Relaxed point defects in Ti2Mo2C3 (C2/m)

Each is one defect in a periodic cell, named by the atoms that it adds and removes. Nearby atoms may have rearranged, and its site needn't be the most stable one. Unless it was free, the lattice is the bulk crystal's, which may come from another functional.

P in place of one C atom (C29Mo20PTi20), relaxed in r2SCAN:
70
Lattice="-3.9902 7.6135 -5.1631 -3.9902 -7.6135 -5.1631 -10.0712 0 0.0068" pbc="T T T"
Ti -14.385 0 -9.691
C -10.782 0 -9.05
C -15.754 -1.546 -9.046
C -15.754 1.546 -9.046
Mo -12.079 -1.525 -8.441
Mo -12.079 1.525 -8.441
Mo -6.898 0 -8.339
Mo -15.026 -4.561 -7.028
Mo -9.975 -3.036 -7.039
Mo -14.999 -1.539 -7.02
Mo -9.985 0 -7.038
Mo -14.999 1.539 -7.02
Mo -9.975 3.036 -7.039
Mo -15.026 4.561 -7.028
C -11.253 -4.537 -6.434
C -6.248 -3.041 -6.427
C -11.287 -1.519 -6.431
C -6.218 0 -6.376
C -11.287 1.519 -6.431
C -6.248 3.041 -6.427
C -11.253 4.537 -6.434
Ti -12.57 -5.995 -5.824
Ti -7.656 -4.55 -5.808
Ti -12.668 -3.034 -5.801
Ti -7.631 -1.52 -5.786
Ti -12.674 0 -5.811
Ti -7.631 1.52 -5.786
Ti -12.668 3.034 -5.801
Ti -7.656 4.55 -5.808
Ti -12.57 5.995 -5.824
C -9.026 -6.083 -5.16
C -3.99 -4.558 -5.163
C -9.026 -3.028 -5.16
C -3.99 -1.528 -5.163
C -9.026 0 -5.16
C -3.99 1.528 -5.163
C -9.026 3.028 -5.16
C -3.99 4.558 -5.163
C -9.026 6.083 -5.16
Ti -5.481 -5.995 -4.495
Ti -10.396 -4.55 -4.511
Ti -5.383 -3.034 -4.519
Ti -10.42 -1.52 -4.534
Ti -5.377 0 -4.508
Ti -10.42 1.52 -4.534
Ti -5.383 3.034 -4.519
Ti -10.396 4.55 -4.511
Ti -5.481 5.995 -4.495
C -6.798 -4.537 -3.886
C -11.803 -3.041 -3.893
C -6.765 -1.519 -3.888
C -11.834 0 -3.944
C -6.765 1.519 -3.888
C -11.803 3.041 -3.893
C -6.798 4.537 -3.886
Mo -3.025 -4.561 -3.291
Mo -8.077 -3.036 -3.281
Mo -3.052 -1.539 -3.299
Mo -8.067 0 -3.282
Mo -3.052 1.539 -3.299
Mo -8.077 3.036 -3.281
Mo -3.025 4.561 -3.291
Mo -11.153 0 -1.98
Mo -5.972 -1.525 -1.878
Mo -5.972 1.525 -1.878
C -2.298 -1.546 -1.273
C -7.27 0 -1.269
C -2.298 1.546 -1.273
Ti -3.667 0 -0.628
P 0 0 0
